Relaxed surfaces of In6PbMg25Ag8Te40 (P-4)

Miller indices refer to the conventional cell with roughly a = 14.4 Å, c = 12.9 Å. A slab's termination, or an adsorbate's site, needn't be the most stable one. Unless it was free, the lattice is the bulk crystal's, which may come from another functional.

A (210) slab (16 Ag, 12 In, 50 Mg, 2 Pb and 80 Te atoms), relaxed in r2SCAN+rVV10 with the first 60 atoms held:
160
Lattice="12.9209 0 0 0 32.2022 0 0 0 27.322" pbc="T T F"
In 3.213 0 11.388
In 9.722 0 11.388
Mg 0 16.101 11.388
In 6.46 16.101 11.388
Te 4.849 13.834 11.7
Te 11.327 13.838 11.7
Te 1.586 29.949 11.719
Te 8.066 29.95 11.679
Mg 3.212 27.711 11.949
Mg 0.023 11.594 12.023
Mg 9.783 27.788 12.001
Ag 6.501 11.623 12.072
Te 8.116 25.447 12.216
Te 1.615 25.465 12.341
Te 11.335 9.33 12.355
Te 4.855 9.37 12.355
Mg 3.138 23.155 12.582
Ag 12.919 7.055 12.701
Mg 9.709 23.103 12.659
Mg 6.332 7.076 12.776
Te 4.842 4.8 13.002
Te 11.31 4.818 13.003
Te 1.611 20.926 12.986
Te 8.078 20.928 12.968
Mg 12.898 2.585 13.321
Mg 3.178 18.675 13.299
Mg 9.657 18.683 13.289
Ag 6.42 2.536 13.35
Te 4.816 0.281 13.67
Te 11.299 0.326 13.672
Te 1.594 16.414 13.65
Te 8.072 16.414 13.655
Mg 3.264 14.2 13.97
Mg 9.743 14.19 13.962
Ag 0.002 30.295 13.993
Mg 6.589 30.37 13.972
Te 1.622 11.945 14.282
Te 8.105 11.942 14.327
Te 11.306 28.029 14.311
Te 4.805 28.154 14.293
In 3.198 9.661 14.608
In 9.707 9.661 14.608
In 0 25.762 14.608
Pb 6.46 25.762 14.608
Te 1.622 7.377 14.934
Te 8.105 7.379 14.889
Te 4.805 23.37 14.923
Te 11.306 23.495 14.905
Mg 3.264 5.122 15.246
Ag 0.002 21.229 15.223
Mg 6.589 21.153 15.243
Mg 9.743 5.132 15.254
Te 4.816 19.041 15.546
Te 11.299 18.995 15.544
Te 1.594 2.908 15.565
Te 8.072 2.908 15.561
Mg 3.178 0.646 15.917
Mg 9.657 0.638 15.927
Mg 12.898 16.737 15.895
Ag 6.42 16.785 15.866
Te 4.991 13.486 7.215
Te 1.775 29.664 7.258
Te 1.42 24.831 7.51
Te 11.059 8.499 7.735
Te 4.7 8.663 7.76
Pb 6.747 6.458 7.853
Te 7.986 24.504 7.85
Te 7.814 19.845 7.96
Mg 5.836 11.11 8.137
Mg 2.603 27.282 8.151
Te 4.762 4.249 8.303
Te 1.492 20.361 8.332
Te 11.123 4.053 8.412
Ag 12.841 10.167 8.688
In 2.714 22.804 8.742
In 12.403 6.39 8.871
In 8.828 22.123 8.946
Te 4.503 31.903 8.924
Te 7.829 15.675 8.957
Te 1.405 15.909 9.013
Te 10.998 31.874 8.96
Mg 5.952 2.025 9.299
Mg 3.272 13.851 9.3
Mg 9.241 17.968 9.348
Mg 2.844 18.133 9.362
Mg 0.05 29.991 9.358
Ag 12.436 1.901 9.52
Mg 9.899 25.343 9.621
Te 8.072 11.137 9.743
Te 4.843 27.369 9.733
Te 11.32 27.588 9.695
Te 1.823 11.471 9.926
Ag 0.26 25.532 9.933
Mg 9.185 13.549 10.036
Mg 6.311 25.102 10.024
Ag 5.938 29.914 10.001
Mg 9.666 8.914 10.142
Mg 3.245 9.069 10.057
Te 11.196 22.838 10.284
Te 4.888 22.735 10.437
Te 1.667 6.775 10.481
Ag 6.849 20.513 10.513
Te 8.024 6.714 10.587
Mg 3.374 4.535 10.673
Mg 0.064 20.599 10.728
Mg 9.688 4.449 10.781
Te 8.024 2.221 11.088
Te 1.664 2.326 11.114
Te 11.305 18.404 11.056
Te 4.947 18.475 11.107
Te 4.857 14.487 16.178
Te 11.354 14.459 16.184
Te 8.187 30.5 16.177
Te 1.576 30.625 16.244
Mg 6.477 12.28 16.622
Ag 0.202 12.243 16.73
Mg 9.823 28.31 16.72
Mg 3.242 28.477 16.684
Te 1.705 26.083 16.801
Te 4.804 10 16.907
Te 11.288 9.96 16.949
Te 8.132 26.076 17.115
Ag 6.68 7.443 17.155
In 2.666 19.273 17.242
Mg 0.177 7.763 17.322
Te 8.309 21.458 17.346
Mg 9.822 23.827 17.304
Mg 3.405 23.912 17.332
Mg 12.431 3.071 17.36
Te 4.829 5.314 17.521
Te 1.588 21.756 17.524
Te 11.272 5.591 17.596
Ag 6.028 31.017 17.707
In 6.48 2.99 17.9
Mg 2.768 14.675 17.888
Mg 9.223 14.714 17.887
In 9.76 18.992 17.952
Mg 12.407 30.762 17.989
Te 4.576 1.011 18.299
Te 11.071 0.955 18.317
Te 7.845 17.046 18.269
Te 1.428 17.107 18.294
Ag 12.457 26.365 18.438
Mg 8.978 10.123 18.524
Mg 2.484 10.643 18.452
Ag 6.47 22.8 18.688
Mg 4.475 7.734 18.836
Mg 5.937 26.526 18.782
Te 4.715 28.918 18.949
Mg 8.843 5.784 19.046
Te 7.883 12.572 18.956
Te 11.125 28.639 19.084
Te 1.282 12.894 19.209
Mg 12.271 21.781 19.208
Te 1.857 8.222 19.524
Te 11.197 24.219 19.61
Te 7.491 8.104 19.731
Te 4.625 24.344 19.73
Te 8.2 3.341 20.018
Te 11.355 19.433 20.125

A (210) slab (16 Ag, 12 In, 50 Mg, 2 Pb and 80 Te atoms), relaxed in r2SCAN+rVV10 with the first 60 atoms held:
160
Lattice="12.9209 0 0 0 32.2022 0 0 0 27.2833" pbc="T T F"
Mg 3.212 27.711 11.288
Mg 9.783 27.788 11.341
Mg 0.023 11.594 11.363
Ag 6.501 11.623 11.412
Te 8.116 25.447 11.555
Te 11.335 9.33 11.694
Te 4.855 9.37 11.695
Te 1.615 25.465 11.68
Mg 3.138 23.155 11.922
Ag 12.919 7.055 12.04
Mg 9.709 23.103 11.999
Mg 6.332 7.076 12.116
Te 4.842 4.8 12.341
Te 11.31 4.818 12.343
Te 1.611 20.926 12.325
Te 8.078 20.928 12.307
Mg 3.178 18.675 12.639
Mg 9.657 18.683 12.629
Ag 6.42 2.536 12.69
Mg 12.898 2.585 12.661
Te 4.816 0.281 13.009
Te 11.299 0.326 13.011
Te 1.594 16.414 12.99
Te 8.072 16.414 12.995
Mg 3.264 14.2 13.31
Mg 9.743 14.19 13.302
Ag 0.002 30.295 13.333
Mg 6.589 30.37 13.312
Te 1.622 11.945 13.622
Te 4.805 28.154 13.633
Te 8.105 11.942 13.667
Te 11.306 28.029 13.65
In 3.198 9.661 13.948
In 9.707 9.661 13.948
In 0 25.762 13.948
Pb 6.46 25.762 13.948
Te 8.105 7.379 14.228
Te 11.306 23.495 14.245
Te 1.622 7.377 14.274
Te 4.805 23.37 14.262
Mg 3.264 5.122 14.586
Mg 9.743 5.132 14.594
Ag 0.002 21.229 14.563
Mg 6.589 21.153 14.583
Te 1.594 2.908 14.905
Te 8.072 2.908 14.901
Te 4.816 19.041 14.886
Te 11.299 18.995 14.884
Mg 12.898 16.737 15.234
Ag 6.42 16.785 15.206
Mg 3.178 0.646 15.256
Mg 9.657 0.638 15.266
Te 4.842 14.521 15.554
Te 11.31 14.503 15.552
Te 1.611 30.598 15.57
Te 8.078 30.596 15.588
Mg 6.332 12.245 15.779
Ag 12.919 12.266 15.855
Mg 9.709 28.421 15.897
Mg 3.138 28.369 15.973
In 4.062 21.788 6.942
Te 10.781 8.526 7.096
Pb 8.207 5.965 7.292
Te 7.936 20.199 7.414
Te 1.583 20.164 7.608
Te 5.374 4.46 7.701
Te 10.913 4.142 7.854
In 12.176 6.562 8.265
Te 1.427 15.697 8.307
Te 4.631 31.94 8.264
Te 11.093 31.943 8.292
Te 7.878 15.789 8.381
Te 8.403 25.072 8.475
Mg 6.059 2.01 8.602
In 8.973 22.38 8.645
Mg 2.786 18.017 8.656
Mg 9.225 18.167 8.736
Te 7.759 11.234 8.949
Te 4.434 27.446 8.899
Ag 12.458 1.958 8.983
Te 1.364 11.264 8.952
Te 11.143 27.572 8.977
Mg 2.749 13.585 9.316
Mg 12.514 29.838 9.332
Mg 9.098 13.497 9.379
Ag 5.831 29.717 9.391
Mg 9.573 9.287 9.485
Mg 5.834 25.249 9.478
Te 1.631 6.657 9.711
Te 4.729 22.789 9.749
Mg 3.607 4.546 9.846
Ag 6.658 20.76 9.882
Te 11.45 22.775 9.853
Mg 2.701 9.184 9.966
Mg 0.237 20.548 9.955
Ag 12.338 25.422 10.024
Te 8.214 6.877 10.1
Mg 9.584 4.443 10.297
Te 11.346 18.387 10.434
Te 4.897 18.493 10.413
Te 8.05 2.175 10.494
Te 1.744 2.459 10.456
In 3.269 0.068 10.63
Mg 0.01 16.083 10.649
In 6.391 16.162 10.726
In 9.733 32.141 10.687
Te 11.29 13.833 11.041
Te 8.034 29.929 11.029
Te 4.848 13.838 11.078
Te 1.647 30.041 11.12
Te 4.85 9.917 16.232
Te 1.634 26.031 16.238
Te 11.2 10.002 16.312
Mg -0.001 7.721 16.572
Mg 3.245 23.734 16.644
Te 7.892 26.241 16.579
Ag 6.86 7.871 16.677
Mg 9.803 23.989 16.655
Te 4.849 5.699 16.804
Te 1.602 21.462 16.843
Te 8.038 21.75 16.859
Te 11.2 5.395 16.997
Mg 9.182 15.013 17.04
In 6.307 3.378 17.126
Mg 0.109 2.967 17.237
In 3.24 19.208 17.207
In 9.795 19.605 17.166
Ag 6.021 30.654 17.257
Te 4.943 0.97 17.414
Te 1.834 16.732 17.376
Te 11.32 0.815 17.52
Te 8.067 17.367 17.452
Mg 9.683 2.959 17.569
Mg 3.269 14.166 17.766
Ag 12.317 26.409 17.835
Mg 0.068 30.289 17.797
Mg 8.987 10.176 17.944
Mg 2.654 10.121 17.959
Te 7.733 12.939 18.174
Mg 5.766 26.081 18.325
Te 10.937 28.692 18.347
Te 1.322 12.406 18.372
Te 4.442 28.885 18.447
Mg 8.878 6.162 18.457
Ag 5.836 21.612 18.541
Mg 2.728 5.461 18.568
Mg 12.455 21.922 18.612
Ag -0.001 18.096 18.668
Te 1.428 7.842 18.911
Mg 5.841 16.97 18.911
Te 11.152 24.211 18.987
Mg 2.813 0.812 19.099
Te 4.449 23.934 19.107
Te 7.622 8.373 19.302
Te 7.873 3.765 19.418
Te 1.547 3.199 19.592
Te 5.634 14.187 19.631
Te 4.634 19.318 19.595
Te 11.098 19.721 19.611
Te 2.336 30.287 19.771

A (111) slab (16 Ag, 12 In, 50 Mg, 2 Pb and 80 Te atoms), relaxed in r2SCAN+rVV10 with the first 75 atoms held:
160
Lattice="19.348 0 0 8.6288 17.3174 0 0 0 30.2201" pbc="T T F"
Mg 20.456 16.245 11.411
Te 15.528 4.831 11.649
Te 10.174 13.499 11.603
Mg 14.986 2.092 11.836
Ag 9.618 10.783 11.814
Te 18.723 8.042 12.023
Te 13.406 16.691 11.999
In 18.225 5.293 12.239
In 12.855 13.945 12.248
Te 8.097 2.46 12.374
Te 22.016 11.214 12.435
Ag 21.402 8.506 12.631
Mg 16.059 17.011 12.689
Te 11.249 5.788 12.844
Te 25.254 14.442 12.824
Mg 10.84 3.048 13.034
Mg 24.715 11.715 12.981
Te 0.487 0.29 13.224
Te 14.475 8.971 13.238
Mg 8.587 14.906 13.415
Te 3.602 3.47 13.549
Ag 13.943 6.259 13.453
Te 17.704 12.15 13.614
Mg 3.125 0.644 13.839
Mg 17.124 9.424 13.867
Te 6.924 6.838 14.032
Te 20.923 15.364 14.026
Pb 6.405 3.965 14.228
In 20.393 12.623 14.228
Te 15.539 1.203 14.422
Te 10.19 9.904 14.403
Mg 23.614 15.778 14.645
Mg 9.696 7.187 14.683
Te 18.749 4.41 14.843
Te 13.432 13.089 14.845
Ag 18.217 1.672 15.001
Mg 12.882 10.359 15.012
Te 21.971 7.627 15.208
Te 16.654 16.282 15.251
Mg 21.401 4.962 15.447
Mg 16.133 13.574 15.431
Te 11.24 2.132 15.627
Te 5.89 10.796 15.579
Mg 5.208 8.129 15.926
Ag 19.331 16.708 15.875
Te 14.452 5.385 16.042
Te 9.13 14.031 16.016
In 13.943 2.642 16.208
In 8.573 11.295 16.217
Te 17.688 8.541 16.446
Te 12.355 17.205 16.443
Mg 17.14 5.818 16.648
Ag 11.817 14.462 16.644
Te 20.931 11.764 16.837
Mg 6.418 0.281 17.03
Te 6.997 3.09 16.957
Mg 20.384 9.029 16.982
Te 10.158 6.32 17.236
Te 24.161 14.923 17.215
Mg 9.77 3.625 17.425
Ag 23.629 12.197 17.37
Te 18.752 0.806 17.611
Te 13.404 9.487 17.605
Mg 26.801 15.404 17.75
Mg 12.813 6.77 17.851
Te 2.612 4.036 18.012
Te 16.598 12.682 18.035
In 2.091 1.294 18.227
Mg 16.079 9.953 18.227
Te 5.889 7.228 18.444
Te 19.868 15.845 18.469
Mg 5.248 4.539 18.73
Mg 19.279 13.109 18.653
Te 14.433 1.783 18.839
Te 9.115 10.469 18.84
Te 16.6 4.787 7.123
Te 11.207 13.202 7.197
Te 14.643 16.436 7.268
Te 19.731 7.922 7.571
Te 9.124 2.189 7.971
Te 23.003 10.934 8.02
Te 12.31 5.401 8.232
Mg 13.517 14.165 8.206
Ag 18.883 5.512 8.444
Te 26.325 14.103 8.371
Te 1.659 0.116 8.626
Te 15.456 8.74 8.578
In 16.808 17.092 8.754
Te 4.719 2.949 8.949
In 22.009 8.554 8.917
Mg 9.635 14.748 8.904
Mg 14.956 6.075 8.951
Te 18.75 11.761 9.036
Mg 6.085 11.669 9.09
Ag 11.436 3.04 9.165
Ag 4.355 0.202 9.271
Mg 16.999 3.347 9.329
Te 7.937 6.154 9.431
Mg 18.013 9.128 9.483
Mg 11.455 11.805 9.458
Te 21.931 14.996 9.487
Mg 7.334 3.439 9.726
Mg 21.314 12.346 9.869
Te 16.62 0.75 10.042
In 10.62 6.417 10.137
Te 11.223 9.212 10.169
Mg 24.573 15.263 10.154
Te 14.318 12.5 10.341
Te 19.802 3.827 10.445
Mg 19.352 0.937 10.605
Mg 13.936 9.574 10.627
Mg 3.264 4.255 10.793
Te 3.748 7.016 10.929
Te 17.704 15.637 10.914
Ag 17.162 12.855 10.954
Te 12.342 1.62 11.285
Mg 6.484 7.562 11.277
Te 6.957 10.272 11.257
Mg 22.579 16.341 19.007
Te 17.818 4.897 19.195
Ag 8.617 7.612 19.198
Te 12.505 13.641 19.214
Mg 17.122 2.205 19.432
Mg 11.81 11 19.356
Te 20.969 7.983 19.552
Te 15.627 16.751 19.613
Ag 12.517 3.323 19.935
Te 24.042 11.336 20.047
Mg 7.279 12.073 19.978
Te 9.908 2.728 20.061
Mg 15.146 14.041 20.058
Ag 20.531 5.166 20.18
Mg 10.656 15.228 20.29
Mg 16.021 6.474 20.386
In 4.284 8.531 20.376
Te 7.985 14.657 20.436
In 18.309 17.152 20.422
Te 13.325 5.884 20.516
Ag 5.29 1.187 20.706
Mg 19.382 9.743 20.835
Te 2.61 0.526 20.914
Te 16.678 9.078 20.896
Mg 8.302 4.685 21.116
Mg 22.352 13.181 21.174
Te 19.754 12.357 21.336
Te 5.739 3.773 21.357
In 11.408 7.666 21.465
Te 22.933 15.763 21.725
Mg 20.049 2.326 21.94
Te 8.785 7.23 21.984
Mg 14.842 10.849 21.966
Te 17.427 1.575 22.106
Te 12.147 10.24 22.058
Mg 3.797 5.463 22.412
Ag 17.873 14.215 22.391
Te 15.322 13.349 22.698
Pb 25.723 16.014 22.696
Te 20.601 4.757 22.898
Te 4.883 7.884 22.927
Te 18.971 16.586 22.967

A (111) slab (16 Ag, 12 In, 50 Mg, 2 Pb and 80 Te atoms), relaxed in r2SCAN+rVV10 with the first 75 atoms held:
160
Lattice="19.348 0 0 8.6288 17.3174 0 0 0 30.2201" pbc="T T F"
Mg 20.456 16.245 11.411
Te 15.528 4.831 11.649
Te 10.174 13.499 11.603
Mg 14.986 2.092 11.836
Ag 9.618 10.783 11.814
Te 18.723 8.042 12.023
Te 13.406 16.691 11.999
In 18.225 5.293 12.239
In 12.855 13.945 12.248
Te 8.097 2.46 12.374
Te 22.016 11.214 12.435
Ag 21.402 8.506 12.631
Mg 16.059 17.011 12.689
Te 11.249 5.788 12.844
Te 25.254 14.442 12.824
Mg 10.84 3.048 13.034
Mg 24.715 11.715 12.981
Te 0.487 0.29 13.224
Te 14.475 8.971 13.238
Mg 8.587 14.906 13.415
Te 3.602 3.47 13.549
Ag 13.943 6.259 13.453
Te 17.704 12.15 13.614
Mg 3.125 0.644 13.839
Mg 17.124 9.424 13.867
Te 6.924 6.838 14.032
Te 20.923 15.364 14.026
Pb 6.405 3.965 14.228
In 20.393 12.623 14.228
Te 15.539 1.203 14.422
Te 10.19 9.904 14.403
Mg 23.614 15.778 14.645
Mg 9.696 7.187 14.683
Te 18.749 4.41 14.843
Te 13.432 13.089 14.845
Ag 18.217 1.672 15.001
Mg 12.882 10.359 15.012
Te 21.971 7.627 15.208
Te 16.654 16.282 15.251
Mg 21.401 4.962 15.447
Mg 16.133 13.574 15.431
Te 11.24 2.132 15.627
Te 5.89 10.796 15.579
Mg 5.208 8.129 15.926
Ag 19.331 16.708 15.875
Te 14.452 5.385 16.042
Te 9.13 14.031 16.016
In 13.943 2.642 16.208
In 8.573 11.295 16.217
Te 17.688 8.541 16.446
Te 12.355 17.205 16.443
Mg 17.14 5.818 16.648
Ag 11.817 14.462 16.644
Te 20.931 11.764 16.837
Mg 6.418 0.281 17.03
Te 6.997 3.09 16.957
Mg 20.384 9.029 16.982
Te 10.158 6.32 17.236
Te 24.161 14.923 17.215
Mg 9.77 3.625 17.425
Ag 23.629 12.197 17.37
Te 18.752 0.806 17.611
Te 13.404 9.487 17.605
Mg 26.801 15.404 17.75
Mg 12.813 6.77 17.851
Te 2.612 4.036 18.012
Te 16.598 12.682 18.035
In 2.091 1.294 18.227
Mg 16.079 9.953 18.227
Te 5.889 7.228 18.444
Te 19.868 15.845 18.469
Mg 5.248 4.539 18.73
Mg 19.279 13.109 18.653
Te 14.433 1.783 18.839
Te 9.115 10.469 18.84
Te 16.549 4.725 7.108
Te 11.187 13.185 7.192
Te 14.63 16.431 7.256
Te 19.808 7.784 7.504
Te 9.109 2.193 7.974
Te 23.001 10.901 8.004
Te 12.289 5.394 8.233
Mg 13.478 14.182 8.209
Ag 18.863 5.416 8.383
Te 26.306 14.089 8.358
Te 1.657 0.091 8.63
Te 15.466 8.7 8.559
In 16.778 17.103 8.759
Mg 14.935 6.042 8.941
In 22.022 8.508 8.898
Mg 9.612 14.733 8.898
Te 4.722 2.955 8.953
Mg 6.078 11.653 9.078
Ag 11.421 3.03 9.166
Ag 4.355 0.205 9.271
Mg 16.989 3.337 9.34
Te 18.776 11.624 9.305
Te 7.93 6.166 9.428
Mg 18.061 8.956 9.398
Mg 11.431 11.792 9.455
Te 21.931 15 9.481
Mg 7.33 3.45 9.737
Mg 21.377 12.349 9.865
Te 16.623 0.74 10.054
In 10.608 6.419 10.14
Te 11.249 9.206 10.196
Mg 24.574 15.26 10.151
Te 14.303 12.505 10.329
Te 19.8 3.818 10.449
Mg 19.356 0.937 10.604
Mg 13.972 9.572 10.617
Mg 3.26 4.25 10.798
Te 3.752 7.011 10.945
Te 17.699 15.665 10.916
Ag 17.089 12.912 10.984
Te 12.343 1.62 11.285
Mg 6.485 7.564 11.286
Te 6.958 10.275 11.253
Mg 22.579 16.342 19.006
Te 17.818 4.899 19.196
Ag 8.617 7.611 19.198
Te 12.505 13.642 19.215
Mg 17.122 2.206 19.43
Mg 11.809 11.001 19.354
Te 20.969 7.982 19.552
Te 15.627 16.753 19.616
Ag 12.522 3.324 19.941
Te 24.041 11.336 20.046
Mg 7.278 12.073 19.976
Te 9.914 2.731 20.064
Mg 15.145 14.043 20.057
Ag 20.533 5.163 20.18
Mg 10.654 15.23 20.289
Mg 16.02 6.473 20.388
In 4.285 8.53 20.375
Te 7.983 14.657 20.437
In 18.308 17.158 20.417
Te 13.325 5.886 20.518
Ag 5.289 1.19 20.706
Mg 19.382 9.738 20.837
Te 2.609 0.527 20.915
Te 16.677 9.078 20.895
Mg 8.3 4.686 21.113
Mg 22.353 13.181 21.174
Te 19.756 12.353 21.334
Te 5.739 3.775 21.359
In 11.407 7.667 21.466
Te 22.93 15.764 21.726
Mg 20.048 2.328 21.938
Te 8.785 7.231 21.985
Mg 14.841 10.849 21.964
Te 17.425 1.577 22.106
Te 12.147 10.242 22.057
Mg 3.796 5.464 22.413
Ag 17.881 14.212 22.388
Te 15.33 13.348 22.696
Pb 25.721 16.017 22.694
Te 20.6 4.758 22.899
Te 4.879 7.886 22.928
Te 18.983 16.581 22.959

A (101) slab (16 Ag, 12 In, 50 Mg, 2 Pb and 80 Te atoms), relaxed in r2SCAN+rVV10 with the first 89 atoms held:
160
Lattice="14.4013 0 0 0 19.348 0 0 0 33.4945" pbc="T T F"
In 0 5.405 11.349
In 7.201 15.122 11.397
Te 7.933 2.723 11.6
Te 0.788 12.351 11.724
Mg 8.648 0.041 11.833
Mg 1.493 9.578 11.816
Te 9.368 7.054 12.087
Te 2.161 16.736 12.076
Mg 10.056 4.363 12.372
Mg 2.978 14.1 12.394
Te 3.6 1.675 12.563
Te 10.811 11.322 12.597
Ag 4.329 18.359 12.792
Ag 11.512 8.645 12.879
Te 5.033 5.961 13.069
Te 12.24 15.622 13.075
Mg 5.753 3.262 13.245
Mg 12.894 12.93 13.345
Te 13.653 0.596 13.536
Te 6.466 10.273 13.529
In 7.201 7.584 13.777
In 0 17.258 13.777
Te 0.747 4.915 14.015
Te 7.93 14.545 14.032
Mg 1.426 2.222 14.125
Mg 8.66 11.844 14.25
Te 2.166 9.254 14.487
Te 9.364 18.846 14.483
Ag 2.889 6.575 14.736
Ag 10.072 16.159 14.766
Te 10.772 3.816 14.984
Te 3.614 13.502 14.982
Mg 11.469 1.176 15.162
Mg 4.34 10.853 15.254
Te 5.037 17.787 15.433
Mg 12.909 5.418 15.548
Te 12.235 8.109 15.515
Mg 5.754 15.094 15.687
Te 6.431 2.738 15.915
Te 13.69 12.449 15.961
In 7.201 0.056 16.169
In 0 9.752 16.194
Te 7.935 7.046 16.424
Te 0.748 16.728 16.422
Ag 8.591 4.348 16.627
Ag 1.477 14.034 16.667
Te 2.28 1.705 16.827
Te 9.364 11.379 16.911
Mg 10.062 8.698 17.187
Mg 2.932 18.281 17.174
Te 3.59 6.006 17.367
Te 10.802 15.644 17.39
Mg 11.516 12.991 17.637
Mg 4.406 3.421 17.685
Te 12.121 0.532 17.88
Te 5.037 10.288 17.889
Mg 5.742 7.593 18.064
Mg 12.975 17.137 18.102
Te 13.613 5.027 18.296
Te 6.468 14.573 18.328
Pb 0 2.224 18.586
Mg 7.201 11.898 18.586
Te 7.97 18.861 18.809
Te 0.711 9.228 18.85
Mg 1.507 6.576 19.046
Mg 8.648 16.15 19.041
Te 9.346 3.852 19.282
Te 2.189 13.524 19.306
Mg 2.885 10.836 19.57
Mg 9.995 1.199 19.678
Te 10.788 8.142 19.792
Te 3.629 17.819 19.779
Mg 4.345 15.164 20.041
Mg 11.423 5.504 20.107
Te 5.056 2.74 20.28
Te 12.213 12.438 20.281
Ag 5.81 0.046 20.486
Ag 12.924 9.759 20.502
Te 6.471 7.084 20.726
Te 13.654 16.737 20.768
In 7.201 4.402 21.014
In 0 14.034 20.967
Te 7.933 11.352 21.217
Te 0.788 1.632 21.341
Mg 1.493 18.207 21.433
Mg 8.648 8.67 21.451
Te 2.161 6.017 21.693
Te 9.368 15.683 21.705
Mg 10.056 12.991 21.99
Te 9.761 2.676 7.366
Te 2.445 12.4 7.426
Te 10.521 7.49 7.573
Te 3.278 17.123 7.562
Te 12.111 11.454 8.183
Te 4.958 1.858 8.31
Mg 10.743 4.949 8.411
Mg 3.63 14.668 8.459
Te 13.591 15.675 8.584
Mg 11.841 1.555 8.838
Te 6.558 5.853 8.75
Te 0.383 0.776 8.884
Mg 7.373 3.172 8.865
Te 7.594 10.471 8.911
Mg 5.079 18.608 8.918
Mg 12.333 8.835 8.993
Mg 4.688 11.184 8.976
Pb 0.022 12.967 8.993
Mg 8.394 7.799 9.378
Mg 1.214 17.5 9.414
Te 2.018 4.932 9.531
Te 9.217 14.594 9.564
Mg 2.669 2.25 9.907
Te 3.433 8.943 9.987
Mg 9.801 11.927 10.025
Te 10.63 18.662 10.042
Mg 4.345 6.297 10.324
Mg 11.448 16.044 10.408
Te 12.154 3.894 10.601
Te 4.99 13.547 10.588
Ag 13.093 0.179 10.94
Ag 5.937 9.652 10.955
Te 13.661 8.102 11.241
Te 6.468 17.791 11.156
Mg 2.895 3.375 21.95
Te 10.873 0.539 22.21
Te 3.676 10.214 22.157
Ag 4.424 7.459 22.649
Te 12.366 4.91 22.657
Te 5.156 14.599 22.653
Ag 11.596 17.117 22.687
Mg 5.761 11.899 22.937
Mg 12.938 2.224 23.017
Te 13.713 9.082 23.143
Mg 1.314 10.894 23.228
Te 6.516 18.753 23.153
Mg 8.504 1.223 23.284
Ag 9.964 5.581 23.632
Ag 2.749 15.23 23.631
Te 7.831 3.875 23.742
In 0.183 6.391 23.659
Te 0.615 13.535 23.71
In 7.385 16.045 23.658
Mg 4.131 0.299 24.023
Mg 11.335 9.961 24.047
Te 9.263 8.157 24.18
Te 2.08 17.818 24.183
Mg 5.337 4.835 24.488
Mg 12.525 14.488 24.469
Te 3.501 2.833 24.628
Te 10.697 12.487 24.665
In 6.671 8.883 25.033
In 13.883 18.519 25.047
Te 4.541 7.222 25.447
Ag 0.943 3.539 25.534
Ag 8.136 13.225 25.541
Te 11.745 16.869 25.475
Te 13.339 1.753 25.715
Te 6.107 11.462 25.663
Te 0.933 6.141 26.214
Te 8.165 15.83 26.212
